Relaxed structures: β-AlIn0.5Ga0.5O3/β-Al0.25In0.5Ga1.25O3 on β-AlIn0.5Ga0.5O3(001)

Each layer is strained to the substrate's lattice, and an alloy is one ordered cell. In a superlattice, the layers' middles were held while the interfaces relaxed.

Bulk beta-Al0.25In0.5Ga1.25O3, strained in its (001) plane (Al0.25In0.5Ga1.25O3), relaxed in r2SCAN:
{"group": "Pm", "cell": {"a": 5.963, "b": 3.068, "c": 12.395, "beta": 102.77}, "sites": [["Al", "1b", 0.3025, 0.5, 0.1494], ["Ga", "1a", 0.2101, 0, 0.9147], ["Ga", "1a", 0.7981, 0, 0.0932], ["Ga", "1b", 0.1932, 0.5, 0.3991], ["Ga", "1b", 0.7007, 0.5, 0.8528], ["Ga", "1b", 0.8027, 0.5, 0.5976], ["In", "1a", 0.3271, 0, 0.6615], ["In", "1a", 0.6685, 0, 0.3372], ["O", "1a", 0.1122, 0, 0.1544], ["O", "1a", 0.2506, 0, 0.4833], ["O", "1a", 0.4537, 0, 0.841], ["O", "1a", 0.5405, 0, 0.159], ["O", "1a", 0.7458, 0, 0.5133], ["O", "1a", 0.9002, 0, 0.8457], ["O", "1b", 0.0978, 0.5, 0.6725], ["O", "1b", 0.2536, 0.5, 0.9979], ["O", "1b", 0.4048, 0.5, 0.3104], ["O", "1b", 0.5888, 0.5, 0.6843], ["O", "1b", 0.7513, 0.5, 0.01], ["O", "1b", 0.8978, 0.5, 0.3229]]}

A superlattice of the two layers (13 Al, 17 Ga, 10 In and 60 O atoms), relaxed in r2SCAN:
100
Lattice="12.395 0 0 0 3.068 0 5.9154 0 28.78" pbc="T T T"
O 1.709 0 0.584
O 8.227 1.534 0.588
Ga 11.061 0 1.215
Ga 4.716 1.534 1.155
O 5.677 0 1.492
O 12.022 1.534 1.497
Al 1.443 1.534 1.721
In 7.781 0 1.92
O 3.301 1.534 2.336
O 9.832 0 2.643
O 1.256 0 3.133
O 7.711 1.534 3.435
In 3.284 0 3.881
Ga 9.654 1.534 4.078
O 5.372 0 4.341
O 11.529 1.534 4.382
Ga 12.498 0 4.641
Ga 6.349 1.534 4.668
O 9.295 0 5.235
O 2.818 1.534 5.221
O 6.889 1.534 6.384
O 12.843 0 6.468
Ga 3.374 1.534 6.939
Ga 9.743 0 7.037
O 4.342 0 7.273
O 10.717 1.534 7.29
Al 12.53 1.534 7.575
In 6.45 0 7.718
O 1.996 1.534 8.17
O 8.508 0 8.454
O 12.336 0 8.959
O 6.388 1.534 9.24
In 14.375 0 9.703
Ga 8.329 1.534 9.891
O 4.061 0 10.153
O 10.211 1.534 10.185
Ga 11.179 0 10.457
Ga 5.033 1.534 10.488
O 7.97 0 11.05
O 13.905 1.534 11.042
O 5.58 1.534 12.207
O 11.513 0 12.287
Ga 14.467 1.534 12.757
Ga 8.414 0 12.853
O 3.048 0 13.09
O 9.391 1.534 13.087
Al 11.196 1.534 13.386
In 5.167 0 13.55
O 13.061 1.534 13.965
O 7.22 0 14.308
O 10.97 0 14.804
O 5.17 1.534 15.088
In 13.045 0 15.491
Al 7.052 1.534 15.712
O 15.163 0 15.902
O 8.894 1.534 15.938
Al 9.768 0 16.177
Ga 3.73 1.534 16.246
O 6.784 0 16.834
O 12.641 1.534 16.821
O 10.128 0 17.937
O 4.302 1.534 17.949
Ga 13.21 1.534 18.523
Al 7.163 0 18.589
O 8.031 1.534 18.817
O 14.179 0 18.854
Al 9.862 1.534 19.062
In 16.309 0 19.287
O 11.746 1.534 19.657
O 5.985 0 19.978
O 9.667 0 20.493
O 16.301 1.534 20.814
In 11.738 0 21.184
Al 5.79 1.534 21.409
O 13.868 0 21.616
O 7.622 1.534 21.654
Al 8.488 0 21.884
Ga 14.838 1.534 21.95
O 5.521 0 22.528
O 11.35 1.534 22.519
O 8.857 0 23.639
O 15.423 1.534 23.648
Ga 11.936 1.534 24.218
Al 5.89 0 24.284
O 6.756 1.534 24.519
O 12.902 0 24.55
Al 8.589 1.534 24.767
In 15.026 0 24.982
O 10.476 1.534 25.36
O 17.109 0 25.668
O 8.395 0 26.199
O 15.023 1.534 26.5
In 10.471 0 26.892
Al 16.922 1.534 27.076
O 12.603 0 27.328
O 6.355 1.534 27.377
Al 7.232 0 27.611
Ga 13.578 1.534 27.661
O 16.62 0 28.172
O 10.072 1.534 28.226
